Relaxed crystal structures

SnSi5 (P4/nmm), relaxed in r2SCAN:
{"group": "P4/nmm", "origin": 2, "cell": {"a": 6.874, "c": 7.039}, "sites": [["Sn", "2a", 0.75, 0.25, 0], ["Si", "2b", 0.75, 0.25, 0.5], ["Si", "8i", 0.25, 0.007, 0.2754]]}

SnSi5 (Imm2), relaxed in r2SCAN:
{"group": "Imm2", "cell": {"a": 3.97, "b": 11.919, "c": 5.64}, "sites": [["Sn", "2a", 0, 0, 0], ["Si", "4d", 0, 0.3309, -0.0003], ["Si", "4d", 0, 0.1781, 0.2656], ["Si", "2b", 0, 0.5, 0.2153]]}

SnSi5 (P-3m1), relaxed in r2SCAN:
{"group": "P-3m1", "cell": {"a": 3.874, "c": 119.24}, "sites": [["Si", "2c", 0, 0, 0.0099], ["Si", "2d", "1/3", "2/3", 0.0164], ["Si", "2d", "1/3", "2/3", 0.0362], ["Si", "2d", "2/3", "1/3", 0.0427], ["Si", "2d", "2/3", "1/3", 0.0625], ["Si", "2c", 0, 0, 0.069], ["Si", "2c", 0, 0, 0.0888], ["Si", "2d", "1/3", "2/3", 0.0953], ["Si", "2d", "1/3", "2/3", 0.1151], ["Si", "2d", "2/3", "1/3", 0.1216], ["Si", "2d", "2/3", "1/3", 0.1413], ["Si", "2c", 0, 0, 0.1479], ["Si", "2c", 0, 0, 0.1676], ["Si", "2d", "1/3", "2/3", 0.1741], ["Si", "2d", "1/3", "2/3", 0.1939], ["Si", "2d", "2/3", "1/3", 0.2004], ["Si", "2d", "2/3", "1/3", 0.2202], ["Si", "2c", 0, 0, 0.2267], ["Si", "2c", 0, 0, 0.2465], ["Si", "2d", "1/3", "2/3", 0.253], ["Si", "2d", "1/3", "2/3", 0.2728], ["Si", "2d", "2/3", "1/3", 0.2793], ["Si", "2d", "2/3", "1/3", 0.2991], ["Si", "2c", 0, 0, 0.3056], ["Si", "2c", 0, 0, 0.3254], ["Si", "2d", "1/3", "2/3", 0.3319], ["Si", "2d", "1/3", "2/3", 0.3517], ["Si", "2d", "2/3", "1/3", 0.3582], ["Si", "2d", "2/3", "1/3", 0.3782], ["Si", "2d", "1/3", "2/3", 0.3847], ["Sn", "2d", "1/3", "2/3", 0.4066], ["Sn", "2c", 0, 0, 0.4222], ["Sn", "2d", "2/3", "1/3", 0.4398], ["Sn", "2d", "1/3", "2/3", 0.4567], ["Sn", "2c", 0, 0, 0.4739], ["Sn", "2d", "2/3", "1/3", 0.4912]]}

SnSi5 (I-4m2), relaxed in r2SCAN:
{"group": "I-4m2", "cell": {"a": 3.858, "c": 223.745}, "sites": [["Si", "2a", 0, 0, 0], ["Si", "4f", 0, 0.5, 0.0061], ["Si", "4e", 0.5, 0.5, 0.0121], ["Si", "4f", 0.5, 0, 0.0182], ["Si", "4e", 0, 0, 0.0243], ["Si", "4f", 0, 0.5, 0.0304], ["Si", "4e", 0.5, 0.5, 0.0364], ["Si", "4f", 0.5, 0, 0.0425], ["Si", "4e", 0, 0, 0.0486], ["Si", "4f", 0, 0.5, 0.0547], ["Si", "4e", 0.5, 0.5, 0.0607], ["Si", "4f", 0.5, 0, 0.0668], ["Si", "4e", 0, 0, 0.0729], ["Si", "4f", 0, 0.5, 0.079], ["Si", "4e", 0.5, 0.5, 0.085], ["Si", "4f", 0.5, 0, 0.0911], ["Si", "4e", 0, 0, 0.0972], ["Si", "4f", 0, 0.5, 0.1032], ["Si", "4e", 0.5, 0.5, 0.1093], ["Si", "4f", 0.5, 0, 0.1154], ["Si", "4e", 0, 0, 0.1215], ["Si", "4f", 0, 0.5, 0.1275], ["Si", "4e", 0.5, 0.5, 0.1336], ["Si", "4f", 0.5, 0, 0.1397], ["Si", "4e", 0, 0, 0.1458], ["Si", "4f", 0, 0.5, 0.1518], ["Si", "4e", 0.5, 0.5, 0.1579], ["Si", "4f", 0.5, 0, 0.164], ["Si", "4e", 0, 0, 0.17], ["Si", "4f", 0, 0.5, 0.1761], ["Si", "4e", 0.5, 0.5, 0.1822], ["Si", "4f", 0.5, 0, 0.1883], ["Si", "4e", 0, 0, 0.1943], ["Sn", "4f", 0, 0.5, 0.2022], ["Sn", "4f", 0.5, 0, 0.21], ["Sn", "4f", 0, 0.5, 0.2184], ["Sn", "4f", 0.5, 0, 0.2265], ["Sn", "4f", 0, 0.5, 0.2341], ["Sn", "4f", 0.5, 0, 0.2421], ["Sn", "2c", 0, 0.5, 0.25]]}

SnSi5 (P-1), relaxed in r2SCAN:
{"group": "P-1", "cell": {"a": 6.886, "b": 6.89, "c": 6.889, "alpha": 99.58, "beta": 70.61, "gamma": 120.05}, "sites": [["Sn", "2i", 0.27, 0.164, 0.185], ["Si", "2i", 0.5993, 0.8357, 0.2114], ["Si", "2i", 0.9374, 0.4996, 0.186], ["Si", "2i", 0.7742, 0.1914, 0.6819], ["Si", "2i", 0.123, 0.8265, 0.6794], ["Si", "2i", 0.4207, 0.4822, 0.6811]]}

SnSi5 (Cmce), relaxed in r2SCAN:
{"group": "Cmce", "cell": {"a": 3.842, "b": 147.628, "c": 5.456}, "sites": [["Si", "8f", 0, 0.0065, 0.1249], ["Si", "8f", 0, 0.0196, 0.8751], ["Si", "8f", 0, 0.0326, 0.1249], ["Si", "8f", 0, 0.0456, 0.8751], ["Si", "8f", 0, 0.0587, 0.1249], ["Si", "8f", 0, 0.0717, 0.8751], ["Si", "8f", 0, 0.0847, 0.1249], ["Si", "8f", 0, 0.0978, 0.8751], ["Si", "8f", 0, 0.1108, 0.1249], ["Si", "8f", 0, 0.1238, 0.8751], ["Si", "8f", 0, 0.1369, 0.1249], ["Si", "8f", 0, 0.1499, 0.8751], ["Si", "8f", 0, 0.1629, 0.1254], ["Si", "8f", 0, 0.1759, 0.873], ["Si", "8f", 0, 0.1887, 0.1277], ["Sn", "8f", 0, 0.2056, 0.9636], ["Sn", "8f", 0, 0.2235, 0.4929], ["Sn", "8f", 0, 0.2413, -0.0021]]}

SnSi5 (P3m1), relaxed in r2SCAN:
{"group": "P3m1", "cell": {"a": 3.879, "c": 128.671}, "sites": [["Si", "1a", 0, 0, 0], ["Si", "1b", "1/3", "2/3", 0.0059], ["Si", "1b", "1/3", "2/3", 0.0243], ["Si", "1c", "2/3", "1/3", 0.0303], ["Si", "1c", "2/3", "1/3", 0.0486], ["Si", "1a", 0, 0, 0.0546], ["Si", "1a", 0, 0, 0.073], ["Si", "1b", "1/3", "2/3", 0.079], ["Si", "1b", "1/3", "2/3", 0.0973], ["Si", "1c", "2/3", "1/3", 0.1033], ["Si", "1c", "2/3", "1/3", 0.1217], ["Si", "1a", 0, 0, 0.1277], ["Si", "1a", 0, 0, 0.146], ["Si", "1b", "1/3", "2/3", 0.1521], ["Si", "1b", "1/3", "2/3", 0.1704], ["Si", "1c", "2/3", "1/3", 0.1764], ["Si", "1c", "2/3", "1/3", 0.1947], ["Si", "1a", 0, 0, 0.2008], ["Si", "1a", 0, 0, 0.2191], ["Si", "1b", "1/3", "2/3", 0.2251], ["Si", "1b", "1/3", "2/3", 0.2434], ["Si", "1c", "2/3", "1/3", 0.2495], ["Si", "1c", "2/3", "1/3", 0.2678], ["Si", "1a", 0, 0, 0.2738], ["Si", "1a", 0, 0, 0.2922], ["Si", "1b", "1/3", "2/3", 0.2982], ["Si", "1b", "1/3", "2/3", 0.3165], ["Si", "1c", "2/3", "1/3", 0.3225], ["Si", "1c", "2/3", "1/3", 0.3409], ["Si", "1a", 0, 0, 0.3469], ["Si", "1a", 0, 0, 0.3652], ["Si", "1b", "1/3", "2/3", 0.3712], ["Si", "1b", "1/3", "2/3", 0.3896], ["Si", "1c", "2/3", "1/3", 0.3956], ["Si", "1c", "2/3", "1/3", 0.4139], ["Si", "1a", 0, 0, 0.42], ["Si", "1a", 0, 0, 0.4383], ["Si", "1b", "1/3", "2/3", 0.4443], ["Si", "1b", "1/3", "2/3", 0.4626], ["Si", "1c", "2/3", "1/3", 0.4687], ["Si", "1c", "2/3", "1/3", 0.487], ["Si", "1a", 0, 0, 0.493], ["Si", "1a", 0, 0, 0.5114], ["Si", "1b", "1/3", "2/3", 0.5174], ["Si", "1b", "1/3", "2/3", 0.5357], ["Si", "1c", "2/3", "1/3", 0.5417], ["Si", "1c", "2/3", "1/3", 0.5601], ["Si", "1a", 0, 0, 0.5661], ["Si", "1a", 0, 0, 0.5844], ["Si", "1b", "1/3", "2/3", 0.5904], ["Si", "1b", "1/3", "2/3", 0.6088], ["Si", "1c", "2/3", "1/3", 0.6148], ["Si", "1c", "2/3", "1/3", 0.6331], ["Si", "1a", 0, 0, 0.6391], ["Si", "1a", 0, 0, 0.6575], ["Si", "1b", "1/3", "2/3", 0.6635], ["Si", "1b", "1/3", "2/3", 0.6818], ["Si", "1c", "2/3", "1/3", 0.6878], ["Si", "1c", "2/3", "1/3", 0.7062], ["Si", "1a", 0, 0, 0.7122], ["Si", "1a", 0, 0, 0.7305], ["Si", "1b", "1/3", "2/3", 0.7365], ["Si", "1b", "1/3", "2/3", 0.7549], ["Si", "1c", "2/3", "1/3", 0.7609], ["Si", "1c", "2/3", "1/3", 0.7791], ["Sn", "1a", 0, 0, 0.7888], ["Sn", "1b", "1/3", "2/3", 0.8061], ["Sn", "1c", "2/3", "1/3", 0.822], ["Sn", "1a", 0, 0, 0.8379], ["Sn", "1b", "1/3", "2/3", 0.8537], ["Sn", "1c", "2/3", "1/3", 0.8698], ["Sn", "1a", 0, 0, 0.8858], ["Sn", "1b", "1/3", "2/3", 0.9018], ["Sn", "1c", "2/3", "1/3", 0.9176], ["Sn", "1a", 0, 0, 0.9335], ["Sn", "1b", "1/3", "2/3", 0.9492], ["Sn", "1c", "2/3", "1/3", 0.9653], ["Sn", "1a", 0, 0, 0.9796]]}

SnSi5 (P21/m), relaxed in r2SCAN:
{"group": "P2_1/m", "cell": {"a": 6.646, "b": 3.853, "c": 61.928, "beta": 91.27}, "sites": [["Si", "2e", 0.9182, 0.25, 0.0064], ["Si", "2e", 0.4182, 0.75, 0.0064], ["Si", "2e", 0.9261, 0.25, 0.0444], ["Si", "2e", 0.4261, 0.75, 0.0444], ["Si", "2e", 0.2625, 0.25, 0.0572], ["Si", "2e", 0.7624, 0.75, 0.0572], ["Si", "2e", 0.2704, 0.25, 0.0952], ["Si", "2e", 0.7702, 0.75, 0.0952], ["Si", "2e", 0.6067, 0.25, 0.108], ["Si", "2e", 0.1067, 0.75, 0.1079], ["Si", "2e", 0.6145, 0.25, 0.1461], ["Si", "2e", 0.1146, 0.75, 0.146], ["Si", "2e", 0.9511, 0.25, 0.1587], ["Si", "2e", 0.4507, 0.75, 0.1588], ["Si", "2e", 0.9591, 0.25, 0.1968], ["Si", "2e", 0.4585, 0.75, 0.1969], ["Si", "2e", 0.2952, 0.25, 0.2097], ["Si", "2e", 0.7952, 0.75, 0.2094], ["Si", "2e", 0.3032, 0.25, 0.2478], ["Si", "2e", 0.803, 0.75, 0.2475], ["Si", "2e", 0.6406, 0.25, 0.2603], ["Si", "2e", 0.1383, 0.75, 0.2604], ["Si", "2e", 0.6493, 0.25, 0.2984], ["Si", "2e", 0.1459, 0.75, 0.2985], ["Si", "2e", -0.0151, 0.25, 0.3116], ["Si", "2e", 0.4831, 0.75, 0.3106], ["Si", "2e", -0.0065, 0.25, 0.35], ["Si", "2e", 0.4914, 0.75, 0.3484], ["Si", "2e", 0.3329, 0.25, 0.362], ["Si", "2e", 0.8246, 0.75, 0.3618], ["Sn", "2e", 0.4126, 0.25, 0.4044], ["Sn", "2e", 0.7586, 0.75, 0.4033], ["Sn", "2e", 0.5861, 0.25, 0.4621], ["Sn", "2e", 0.129, 0.75, 0.4288], ["Sn", "2e", 0.0404, 0.25, 0.4654], ["Sn", "2e", 0.3279, 0.75, 0.489]]}

SnSi5 (P2/m), relaxed in r2SCAN:
{"group": "P2/m", "cell": {"a": 6.661, "b": 3.878, "c": 62.779, "beta": 89.91}, "sites": [["Si", "2m", 0.167, 0, 0.0062], ["Si", "2n", 0.667, 0.5, 0.0062], ["Si", "2m", 0.1665, 0, 0.0438], ["Si", "2n", 0.6666, 0.5, 0.0438], ["Si", "2m", 0.5005, 0, 0.0562], ["Si", "2n", 0.0005, 0.5, 0.0562], ["Si", "2m", 0.5001, 0, 0.0938], ["Si", "2n", 0, 0.5, 0.0938], ["Si", "2m", 0.834, 0, 0.1063], ["Si", "2n", 0.3341, 0.5, 0.1062], ["Si", "2m", 0.8336, 0, 0.1438], ["Si", "2n", 0.3337, 0.5, 0.1438], ["Si", "2m", 0.1678, 0, 0.1562], ["Si", "2n", 0.6674, 0.5, 0.1563], ["Si", "2m", 0.1675, 0, 0.1938], ["Si", "2n", 0.6669, 0.5, 0.1938], ["Si", "2m", 0.501, 0, 0.2063], ["Si", "2n", 0.0012, 0.5, 0.2061], ["Si", "2m", 0.5006, 0, 0.244], ["Si", "2n", 0.001, 0.5, 0.2436], ["Si", "2m", 0.8358, 0, 0.2561], ["Si", "2n", 0.3338, 0.5, 0.2564], ["Si", "2m", 0.8359, 0, 0.2937], ["Si", "2n", 0.3331, 0.5, 0.294], ["Si", "2m", 0.1684, 0, 0.3067], ["Si", "2n", 0.6685, 0.5, 0.3057], ["Si", "2m", 0.166, 0, 0.3446], ["Si", "2n", 0.6669, 0.5, 0.3431], ["Si", "2m", 0.5022, 0, 0.3558], ["Si", "2n", 0.9983, 0.5, 0.3564], ["Sn", "2m", 0.5934, 0, 0.3966], ["Sn", "2n", 0.9072, 0.5, 0.3971], ["Sn", "2m", 0.4074, 0, 0.4374], ["Sn", "2n", 0.0963, 0.5, 0.4378], ["Sn", "2m", 0.5913, 0, 0.4791], ["Sn", "2n", 0.9071, 0.5, 0.4792]]}

SnSi5 (P2/m), relaxed in r2SCAN:
{"group": "P2/m", "cell": {"a": 6.665, "b": 3.864, "c": 61.534, "beta": 87}, "sites": [["Si", "2m", 0.1638, 0, 0.0064], ["Si", "2n", 0.6638, 0.5, 0.0064], ["Si", "2m", 0.1452, 0, 0.0448], ["Si", "2n", 0.6453, 0.5, 0.0447], ["Si", "2m", 0.4729, 0, 0.0575], ["Si", "2n", -0.0272, 0.5, 0.0575], ["Si", "2m", 0.4543, 0, 0.0958], ["Si", "2n", -0.0458, 0.5, 0.0959], ["Si", "2m", 0.7818, 0, 0.1086], ["Si", "2n", 0.2819, 0.5, 0.1086], ["Si", "2m", 0.7632, 0, 0.147], ["Si", "2n", 0.2633, 0.5, 0.1469], ["Si", "2m", 0.0911, 0, 0.1597], ["Si", "2n", 0.5907, 0.5, 0.1597], ["Si", "2m", 0.0727, 0, 0.1981], ["Si", "2n", 0.572, 0.5, 0.1981], ["Si", "2m", 0.3999, 0, 0.2109], ["Si", "2n", -0.1, 0.5, 0.2107], ["Si", "2m", 0.3814, 0, 0.2494], ["Si", "2n", -0.1185, 0.5, 0.249], ["Si", "2m", 0.7102, 0, 0.2619], ["Si", "2n", 0.2079, 0.5, 0.262], ["Si", "2m", 0.6925, 0, 0.3003], ["Si", "2n", 0.1888, 0.5, 0.3004], ["Si", "2m", 0.0187, 0, 0.3136], ["Si", "2n", 0.5178, 0.5, 0.3125], ["Si", "2m", -0.0001, 0, 0.3523], ["Si", "2n", 0.4998, 0.5, 0.3506], ["Si", "2m", 0.3317, 0, 0.3641], ["Si", "2n", 0.823, 0.5, 0.3641], ["Sn", "2m", 0.3844, 0, 0.4067], ["Sn", "2n", 0.7252, 0.5, 0.406], ["Sn", "2n", 0.0876, 0.5, 0.4296], ["Sn", "2m", 0.5474, 0, 0.4728], ["Sn", "2m", 0.003, 0, 0.466], ["Sn", "2n", 0.2352, 0.5, 0.4953]]}

SnSi5 (P21/m), relaxed in r2SCAN:
{"group": "P2_1/m", "cell": {"a": 5.511, "b": 3.879, "c": 37.192, "beta": 91.04}, "sites": [["Sn", "2e", 0.1403, 0.25, 0.0748], ["Sn", "2e", 0.2349, 0.25, 0.9212], ["Sn", "2e", 0.6135, 0.25, 0.974], ["Si", "2e", 0.0842, 0.25, 0.1908], ["Si", "2e", 0.099, 0.25, 0.2938], ["Si", "2e", 0.1117, 0.25, 0.3969], ["Si", "2e", 0.1243, 0.25, 0.4999], ["Si", "2e", 0.1368, 0.25, 0.6029], ["Si", "2e", 0.1493, 0.25, 0.7058], ["Si", "2e", 0.1591, 0.25, 0.8081], ["Si", "2e", 0.3355, 0.25, 0.1403], ["Si", "2e", 0.3448, 0.25, 0.2422], ["Si", "2e", 0.3569, 0.25, 0.3454], ["Si", "2e", 0.3694, 0.25, 0.4484], ["Si", "2e", 0.382, 0.25, 0.5514], ["Si", "2e", 0.3946, 0.25, 0.6544], ["Si", "2e", 0.4074, 0.25, 0.7572], ["Si", "2e", 0.4236, 0.25, 0.8579]]}
